Relaxed structures from a DFT study of atomic Si adsorbed on Si-terminated TaSi2(10-12)

They can include metastable forms and reference structures, such as a clean host or a free molecule. Learned potentials proposed many of the starting structures, and made any amorphous part.

A slab (Si61Ta27), relaxed in rev-vdW-DF2 with the first 45 atoms held:
88
Lattice="14.3049 0 0 -4.6427 10.6756 0 0 0 22.5" pbc="T T F"
Si 10.787 1.638 6
Si 6.519 2.264 6.038
Si -0.298 5.197 6
Si 9.74 5.822 6.038
Si 2.923 8.755 6
Si -1.344 9.381 6.038
Si 13.721 0.529 6.488
Si 2.636 4.087 6.488
Si 5.857 7.646 6.488
Ta 8.317 0.564 6.88
Si 4.068 1.101 6.86
Ta 11.538 4.123 6.88
Si 7.289 4.66 6.86
Ta 0.454 7.681 6.88
Si 10.509 8.218 6.86
Ta 0.257 3.004 7.31
Ta 3.478 6.563 7.31
Ta 6.698 10.121 7.31
Ta 1.67 0.107 7.74
Ta 4.891 3.665 7.74
Ta 8.112 7.224 7.74
Si 9.069 3.049 7.759
Si -2.015 6.607 7.759
Si 1.205 10.166 7.759
Si 12.182 1.921 8.132
Si 1.098 5.48 8.132
Si 4.319 9.038 8.132
Si 6.761 2.045 8.581
Si 2.493 2.671 8.62
Si 9.981 5.604 8.581
Si 5.714 6.229 8.62
Si -1.103 9.162 8.581
Si 8.935 9.788 8.62
Si 9.695 0.936 9.069
Si -1.389 4.494 9.069
Si 1.831 8.053 9.069
Si 0.042 1.508 9.442
Si 3.263 5.067 9.442
Si 6.483 8.625 9.442
Ta 4.291 0.971 9.461
Ta 7.512 4.53 9.461
Ta 10.733 8.088 9.461
Ta 10.536 3.411 9.891
Ta -0.548 6.97 9.891
Ta 2.672 10.528 9.891
Ta 11.953 0.527 10.295
Si 5.052 3.439 10.314
Ta 0.861 4.073 10.293
Si 8.266 7.015 10.314
Ta 4.091 7.63 10.325
Si -2.816 10.558 10.311
Si 8.179 2.32 10.701
Si 11.4 5.886 10.694
Si 0.319 9.44 10.698
Si 12.779 3.081 11.157
Si 1.682 6.642 11.162
Si 9.145 9.57 11.246
Si 4.906 10.178 11.221
Si 2.686 2.443 11.251
Si 5.919 6.024 11.296
Si 5.66 1.353 11.731
Si 8.867 4.904 11.707
Si -2.219 8.484 11.718
Ta 0.271 1.401 12.033
Ta 3.474 4.942 11.999
Ta 6.735 8.535 11.989
Si 10.387 1.968 12.176
Si -0.697 5.491 12.198
Si 2.524 9.053 12.226
Ta 3.326 0.225 12.388
Ta 6.54 3.78 12.39
Ta 9.771 7.336 12.385
Ta 7.946 0.915 12.847
Ta 11.122 4.491 12.838
Ta 0.044 8.034 12.836
Si 12.169 0.374 12.92
Si 1.104 3.849 12.928
Si 4.146 7.336 12.993
Si 4.145 2.666 13.228
Si -3.736 9.771 13.248
Si 7.345 6.334 13.317
Si 12.841 2.758 13.573
Si 8.86 3.32 13.637
Si 1.709 6.221 13.568
Si -2.22 6.886 13.622
Si 1.012 10.431 13.639
Si 5.322 10.04 13.727
Si 5.778 7.823 14.587

A slab (Si61Ta27), relaxed in rev-vdW-DF2 with the first 45 atoms held:
88
Lattice="14.3049 0 0 -4.6427 10.6756 0 0 0 22.5" pbc="T T F"
Si 10.787 1.638 6
Si 6.519 2.264 6.038
Si -0.298 5.197 6
Si 9.74 5.822 6.038
Si 2.923 8.755 6
Si -1.344 9.381 6.038
Si 13.721 0.529 6.488
Si 2.636 4.087 6.488
Si 5.857 7.646 6.488
Ta 8.317 0.564 6.88
Si 4.068 1.101 6.86
Ta 11.538 4.123 6.88
Si 7.289 4.66 6.86
Ta 0.454 7.681 6.88
Si 10.509 8.218 6.86
Ta 0.257 3.004 7.31
Ta 3.478 6.563 7.31
Ta 6.698 10.121 7.31
Ta 1.67 0.107 7.74
Ta 4.891 3.665 7.74
Ta 8.112 7.224 7.74
Si 9.069 3.049 7.759
Si -2.015 6.607 7.759
Si 1.205 10.166 7.759
Si 12.182 1.921 8.132
Si 1.098 5.48 8.132
Si 4.319 9.038 8.132
Si 6.761 2.045 8.581
Si 2.493 2.671 8.62
Si 9.981 5.604 8.581
Si 5.714 6.229 8.62
Si -1.103 9.162 8.581
Si 8.935 9.788 8.62
Si 9.695 0.936 9.069
Si -1.389 4.494 9.069
Si 1.831 8.053 9.069
Si 0.042 1.508 9.442
Si 3.263 5.067 9.442
Si 6.483 8.625 9.442
Ta 4.291 0.971 9.461
Ta 7.512 4.53 9.461
Ta 10.733 8.088 9.461
Ta 10.536 3.411 9.891
Ta -0.548 6.97 9.891
Ta 2.672 10.528 9.891
Ta 11.937 0.51 10.291
Si 5.059 3.449 10.305
Ta 0.872 4.07 10.332
Si 8.265 7.004 10.309
Ta 4.085 7.627 10.305
Si -2.817 10.565 10.315
Si 8.182 2.322 10.697
Si 11.401 5.888 10.7
Si 0.32 9.443 10.697
Si 2.731 2.47 11.194
Si 12.775 3.079 11.163
Si 1.681 6.639 11.181
Si 9.14 9.58 11.248
Si 4.911 10.194 11.169
Si 5.924 6.018 11.264
Si 5.655 1.339 11.715
Si 8.871 4.925 11.708
Si -2.221 8.483 11.727
Ta 0.315 1.42 12.039
Ta 3.504 4.985 12.021
Ta 6.729 8.527 12.025
Si 10.405 1.924 12.204
Si -0.698 5.49 12.212
Si 2.538 9.046 12.215
Ta 3.301 0.245 12.39
Ta 6.55 3.781 12.393
Ta 9.749 7.349 12.384
Ta 7.906 0.915 12.839
Ta 11.132 4.47 12.836
Ta 0.042 8.026 12.836
Si 12.233 0.277 12.931
Si 1.125 3.851 13.008
Si 4.339 7.391 12.951
Si 4.195 2.714 13.206
Si 7.365 6.217 13.251
Si -3.742 9.762 13.259
Si 12.814 2.696 13.57
Si 8.87 3.314 13.609
Si 1.671 6.213 13.602
Si -2.222 6.865 13.621
Si 4.894 9.762 13.573
Si 0.998 10.42 13.619
Si 2.086 1.928 14.238

A slab (Si61Ta27), relaxed in rev-vdW-DF2 with the first 45 atoms held:
88
Lattice="14.3049 0 0 -4.6427 10.6756 0 0 0 22.5" pbc="T T F"
Si 10.787 1.638 6
Si 6.519 2.264 6.038
Si -0.298 5.197 6
Si 9.74 5.822 6.038
Si 2.923 8.755 6
Si -1.344 9.381 6.038
Si 13.721 0.529 6.488
Si 2.636 4.087 6.488
Si 5.857 7.646 6.488
Ta 8.317 0.564 6.88
Si 4.068 1.101 6.86
Ta 11.538 4.123 6.88
Si 7.289 4.66 6.86
Ta 0.454 7.681 6.88
Si 10.509 8.218 6.86
Ta 0.257 3.004 7.31
Ta 3.478 6.563 7.31
Ta 6.698 10.121 7.31
Ta 1.67 0.107 7.74
Ta 4.891 3.665 7.74
Ta 8.112 7.224 7.74
Si 9.069 3.049 7.759
Si -2.015 6.607 7.759
Si 1.205 10.166 7.759
Si 12.182 1.921 8.132
Si 1.098 5.48 8.132
Si 4.319 9.038 8.132
Si 6.761 2.045 8.581
Si 2.493 2.671 8.62
Si 9.981 5.604 8.581
Si 5.714 6.229 8.62
Si -1.103 9.162 8.581
Si 8.935 9.788 8.62
Si 9.695 0.936 9.069
Si -1.389 4.494 9.069
Si 1.831 8.053 9.069
Si 0.042 1.508 9.442
Si 3.263 5.067 9.442
Si 6.483 8.625 9.442
Ta 4.291 0.971 9.461
Ta 7.512 4.53 9.461
Ta 10.733 8.088 9.461
Ta 10.536 3.411 9.891
Ta -0.548 6.97 9.891
Ta 2.672 10.528 9.891
Ta 11.952 0.498 10.305
Si 5.044 3.436 10.309
Ta 0.863 4.08 10.3
Si 8.266 7.006 10.314
Ta 4.079 7.635 10.309
Si -2.82 10.557 10.313
Si 8.147 2.325 10.717
Si 11.399 5.875 10.709
Si 0.311 9.445 10.699
Si 12.775 3.043 11.132
Si 2.692 2.442 11.245
Si 5.928 6.011 11.23
Si 1.696 6.646 11.17
Si 4.908 10.188 11.18
Si 9.152 9.56 11.257
Si 5.662 1.353 11.732
Si 8.878 4.914 11.687
Si -2.218 8.47 11.719
Ta 0.264 1.393 12.046
Si 10.339 1.867 11.951
Ta 3.5 4.96 12.028
Ta 6.729 8.532 12.034
Si -0.679 5.505 12.204
Si 2.527 9.046 12.199
Ta 3.327 0.225 12.386
Ta 6.523 3.801 12.405
Ta 9.764 7.337 12.394
Ta 0.044 8.032 12.846
Ta 7.951 0.908 12.88
Si 1.168 3.885 12.93
Ta 11.125 4.447 12.859
Si 12.236 0.285 12.966
Si 4.357 7.314 12.954
Si 4.139 2.654 13.236
Si 7.356 6.245 13.229
Si -3.712 9.777 13.245
Si -1.209 2.99 13.543
Si 1.713 6.264 13.586
Si -2.232 6.87 13.63
Si 4.804 9.617 13.573
Si 1.006 10.431 13.633
Si 8.741 3.459 13.696
Si 10.53 1.866 14.306

A slab (Si61Ta27), relaxed in rev-vdW-DF2 with the first 45 atoms held:
88
Lattice="14.3049 0 0 -4.6427 10.6756 0 0 0 22.5" pbc="T T F"
Si 10.787 1.638 6
Si 6.519 2.264 6.038
Si -0.298 5.197 6
Si 9.74 5.822 6.038
Si 2.923 8.755 6
Si -1.344 9.381 6.038
Si 13.721 0.529 6.488
Si 2.636 4.087 6.488
Si 5.857 7.646 6.488
Ta 8.317 0.564 6.88
Si 4.068 1.101 6.86
Ta 11.538 4.123 6.88
Si 7.289 4.66 6.86
Ta 0.454 7.681 6.88
Si 10.509 8.218 6.86
Ta 0.257 3.004 7.31
Ta 3.478 6.563 7.31
Ta 6.698 10.121 7.31
Ta 1.67 0.107 7.74
Ta 4.891 3.665 7.74
Ta 8.112 7.224 7.74
Si 9.069 3.049 7.759
Si -2.015 6.607 7.759
Si 1.205 10.166 7.759
Si 12.182 1.921 8.132
Si 1.098 5.48 8.132
Si 4.319 9.038 8.132
Si 6.761 2.045 8.581
Si 2.493 2.671 8.62
Si 9.981 5.604 8.581
Si 5.714 6.229 8.62
Si -1.103 9.162 8.581
Si 8.935 9.788 8.62
Si 9.695 0.936 9.069
Si -1.389 4.494 9.069
Si 1.831 8.053 9.069
Si 0.042 1.508 9.442
Si 3.263 5.067 9.442
Si 6.483 8.625 9.442
Ta 4.291 0.971 9.461
Ta 7.512 4.53 9.461
Ta 10.733 8.088 9.461
Ta 10.536 3.411 9.891
Ta -0.548 6.97 9.891
Ta 2.672 10.528 9.891
Ta 11.951 0.505 10.315
Si 5.047 3.448 10.314
Ta 0.864 4.069 10.3
Si 8.261 7.009 10.331
Ta 4.078 7.626 10.284
Si -2.814 10.558 10.317
Si 8.179 2.328 10.696
Si 11.412 5.869 10.687
Si 0.317 9.442 10.695
Si 12.774 3.072 11.176
Si 1.693 6.636 11.168
Si 9.156 9.555 11.207
Si 4.903 10.196 11.161
Si 2.699 2.456 11.266
Si 5.926 6.045 11.304
Si 5.651 1.364 11.706
Si 8.877 4.92 11.702
Si -2.181 8.451 11.707
Ta 0.274 1.394 12.033
Ta 3.514 4.968 12.023
Ta 6.71 8.534 12.049
Si 10.396 1.923 12.202
Si -0.673 5.475 12.204
Si 2.538 9.047 12.198
Ta 3.331 0.224 12.392
Ta 6.543 3.792 12.396
Ta 9.811 7.331 12.39
Ta 7.91 0.918 12.835
Ta 11.14 4.465 12.834
Ta 0.064 8.028 12.839
Si 1.119 3.814 12.947
Si 4.316 7.401 12.919
Si 12.176 0.281 12.965
Si 4.163 2.66 13.241
Si -3.704 9.783 13.187
Si 7.431 6.197 13.338
Si 12.743 2.628 13.591
Si 8.88 3.299 13.618
Si 1.679 6.186 13.572
Si -2.176 6.845 13.623
Si 4.916 9.795 13.575
Si 1.01 10.431 13.614
Si 8.202 8.26 14.283

A slab (Si61Ta27), relaxed in rev-vdW-DF2 with the first 45 atoms held:
88
Lattice="14.3049 0 0 -4.6427 10.6756 0 0 0 22.5" pbc="T T F"
Si 10.787 1.638 6
Si 6.519 2.264 6.038
Si -0.298 5.197 6
Si 9.74 5.822 6.038
Si 2.923 8.755 6
Si -1.344 9.381 6.038
Si 13.721 0.529 6.488
Si 2.636 4.087 6.488
Si 5.857 7.646 6.488
Ta 8.317 0.564 6.88
Si 4.068 1.101 6.86
Ta 11.538 4.123 6.88
Si 7.289 4.66 6.86
Ta 0.454 7.681 6.88
Si 10.509 8.218 6.86
Ta 0.257 3.004 7.31
Ta 3.478 6.563 7.31
Ta 6.698 10.121 7.31
Ta 1.67 0.107 7.74
Ta 4.891 3.665 7.74
Ta 8.112 7.224 7.74
Si 9.069 3.049 7.759
Si -2.015 6.607 7.759
Si 1.205 10.166 7.759
Si 12.182 1.921 8.132
Si 1.098 5.48 8.132
Si 4.319 9.038 8.132
Si 6.761 2.045 8.581
Si 2.493 2.671 8.62
Si 9.981 5.604 8.581
Si 5.714 6.229 8.62
Si -1.103 9.162 8.581
Si 8.935 9.788 8.62
Si 9.695 0.936 9.069
Si -1.389 4.494 9.069
Si 1.831 8.053 9.069
Si 0.042 1.508 9.442
Si 3.263 5.067 9.442
Si 6.483 8.625 9.442
Ta 4.291 0.971 9.461
Ta 7.512 4.53 9.461
Ta 10.733 8.088 9.461
Ta 10.536 3.411 9.891
Ta -0.548 6.97 9.891
Ta 2.672 10.528 9.891
Ta 11.944 0.511 10.299
Si 5.047 3.445 10.314
Ta 0.866 4.073 10.303
Si 8.259 7.002 10.308
Ta 4.081 7.634 10.297
Si -2.812 10.556 10.311
Si 8.177 2.325 10.704
Si 11.39 5.894 10.72
Si 0.309 9.446 10.702
Si 12.785 3.071 11.174
Si 1.689 6.634 11.165
Si 9.136 9.58 11.231
Si 4.912 10.189 11.174
Si 2.707 2.464 11.26
Si 5.918 6.022 11.254
Si 5.65 1.366 11.717
Si 8.888 4.923 11.665
Si -2.223 8.465 11.726
Ta 0.298 1.411 12.014
Ta 3.51 4.972 12.024
Ta 6.731 8.52 12.02
Si 10.425 1.899 12.21
Si -0.707 5.474 12.197
Si 2.531 9.039 12.205
Ta 3.323 0.233 12.389
Ta 6.552 3.804 12.398
Ta 9.743 7.358 12.417
Ta 7.913 0.9 12.842
Ta 11.151 4.433 12.841
Ta 0.041 8.027 12.84
Si 1.119 3.838 12.943
Si 4.333 7.384 12.939
Si 12.237 0.212 12.953
Si 4.149 2.675 13.243
Si -3.726 9.833 13.209
Si 7.424 6.234 13.251
Si 12.755 2.562 13.582
Si 8.849 3.31 13.559
Si 1.693 6.218 13.566
Si 4.9 9.753 13.58
Si 1.003 10.432 13.624
Si -2.198 6.867 13.707
Si 10.026 5.964 14.661
